Relaxed crystal structures

BaSn5 (P6/mmm), relaxed in PBEsol:
{"group": "P6/mmm", "cell": {"a": 5.33, "c": 7.06}, "sites": [["Ba", "1a", 0, 0, 0], ["Sn", "1b", 0, 0, 0.5], ["Sn", "4h", "1/3", "2/3", 0.2895]]}

Li7BaZn (P4/mmm), relaxed in r2SCAN:
{"group": "P4/mmm", "cell": {"a": 4.892, "c": 9.28}, "sites": [["Ba", "1a", 0, 0, 0], ["Zn", "1d", 0.5, 0.5, 0.5], ["Li", "1b", 0, 0, 0.5], ["Li", "4i", 0, 0.5, 0.3476], ["Li", "2h", 0.5, 0.5, 0.1836]]}

Li7BaZn (Pmm2), relaxed in r2SCAN:
{"group": "Pmm2", "cell": {"a": 4.92, "b": 9.135, "c": 4.942}, "sites": [["Li", "1a", 0, 0, 0], ["Li", "2g", 0, 0.1526, 0.4869], ["Li", "2h", 0.5, 0.1524, 0.9441], ["Li", "2h", 0.5, 0.3156, 0.4428], ["Ba", "1b", 0, 0.5, 0.9521], ["Zn", "1c", 0.5, 0, 0.4424]]}

Li4BaZn (P-3m1), relaxed in r2SCAN:
{"group": "P-3m1", "cell": {"a": 4.539, "c": 17.604}, "sites": [["Zn", "2d", "1/3", "2/3", 0.0225], ["Li", "2c", 0, 0, 0.0711], ["Li", "2d", "1/3", "2/3", 0.874], ["Li", "2d", "1/3", "2/3", 0.1823], ["Li", "2c", 0, 0, 0.2438], ["Ba", "2d", "1/3", "2/3", 0.6113]]}

Li4BaZn (Cmcm), relaxed in r2SCAN:
{"group": "Cmcm", "cell": {"a": 4.799, "b": 27.681, "c": 4.7}, "sites": [["Ba", "4c", 0, 0.3044, 0.25], ["Zn", "4c", 0, 0.0248, 0.25], ["Li", "4c", 0, 0.476, 0.25], ["Li", "4c", 0, 0.9255, 0.25], ["Li", "4c", 0, 0.5804, 0.25], ["Li", "4c", 0, 0.1364, 0.25]]}

Li7BaZn (Pmm2), relaxed in r2SCAN:
{"group": "Pmm2", "cell": {"a": 4.86, "b": 9.186, "c": 4.983}, "sites": [["Li", "1a", 0, 0, 0], ["Li", "2g", 0, 0.1519, 0.4811], ["Li", "2h", 0.5, 0.1524, 0.9205], ["Li", "2h", 0.5, 0.315, 0.4185], ["Ba", "1b", 0, 0.5, 0.9314], ["Zn", "1c", 0.5, 0, 0.4178]]}

Li3BaZn2 (P-3m1), relaxed in r2SCAN:
{"group": "P-3m1", "cell": {"a": 4.392, "c": 16.961}, "sites": [["Li", "2d", "1/3", "2/3", 0.0231], ["Zn", "2c", 0, 0, 0.0769], ["Zn", "2d", "1/3", "2/3", 0.8689], ["Li", "2d", "1/3", "2/3", 0.1751], ["Li", "2c", 0, 0, 0.2274], ["Ba", "2d", "1/3", "2/3", 0.6174]]}

Li5Ba3Zn4 (P3m1), relaxed in r2SCAN:
{"group": "P3m1", "cell": {"a": 4.439, "c": 19.525}, "sites": [["Ba", "1a", 0, 0, 0], ["Zn", "1b", "1/3", "2/3", 0.113], ["Zn", "1c", "2/3", "1/3", 0.1404], ["Li", "1a", 0, 0, 0.1873], ["Li", "1b", "1/3", "2/3", 0.2427], ["Zn", "1c", "2/3", "1/3", 0.2763], ["Zn", "1a", 0, 0, 0.3244], ["Li", "1b", "1/3", "2/3", 0.3712], ["Li", "1c", "2/3", "1/3", 0.4091], ["Li", "1a", 0, 0, 0.4689], ["Ba", "1b", "1/3", "2/3", 0.6069], ["Ba", "1c", "2/3", "1/3", 0.8013]]}

Li3BaZn2 (Cmcm), relaxed in r2SCAN:
{"group": "Cmcm", "cell": {"a": 4.53, "b": 27.389, "c": 4.571}, "sites": [["Ba", "4c", 0, 0.3118, 0.25], ["Zn", "4c", 0, 0.0273, 0.25], ["Li", "4c", 0, 0.4748, 0.25], ["Li", "4c", 0, 0.9252, 0.25], ["Zn", "4c", 0, 0.5802, 0.25], ["Li", "4c", 0, 0.1298, 0.25]]}

Li7BaZn (Pmm2), relaxed in PBEsol:
{"group": "Pmm2", "cell": {"a": 4.794, "b": 9.016, "c": 4.901}, "sites": [["Li", "1a", 0, 0, 0], ["Li", "2g", 0, 0.1542, 0.4846], ["Li", "2h", 0.5, 0.1548, 0.9337], ["Li", "2h", 0.5, 0.3196, 0.4323], ["Ba", "1b", 0, 0.5, 0.9432], ["Zn", "1c", 0.5, 0, 0.4314]]}

Li8BaZn (P-6), relaxed in PBEsol:
{"group": "P-6", "cell": {"a": 5.013, "c": 10.962}, "sites": [["Ba", "1a", 0, 0, 0], ["Li", "1b", 0, 0, 0.5], ["Zn", "1d", "1/3", "2/3", 0.5], ["Li", "1f", "2/3", "1/3", 0.5], ["Li", "6l", 0.3425, -0.0094, 0.2888]]}

Li7Ba2Zn (I4/mmm), relaxed in r2SCAN:
{"group": "I4/mmm", "cell": {"a": 4.968, "c": 23.297}, "sites": [["Li", "2a", 0, 0, 0], ["Li", "4e", 0, 0, 0.3753], ["Li", "8g", 0, 0.5, 0.0596], ["Ba", "4e", 0, 0, 0.19], ["Zn", "2b", 0, 0, 0.5]]}

Li7Ba2Zn (Imm2), relaxed in PBEsol:
{"group": "Imm2", "cell": {"a": 4.894, "b": 22.345, "c": 4.91}, "sites": [["Li", "2a", 0, 0, 0], ["Zn", "2b", 0, 0.5, 0.9572], ["Li", "4d", 0, 0.0615, 0.4903], ["Li", "4d", 0, 0.4386, 0.4596], ["Li", "4d", 0, 0.3726, 0.9612], ["Ba", "4d", 0, 0.1919, 0.9696]]}
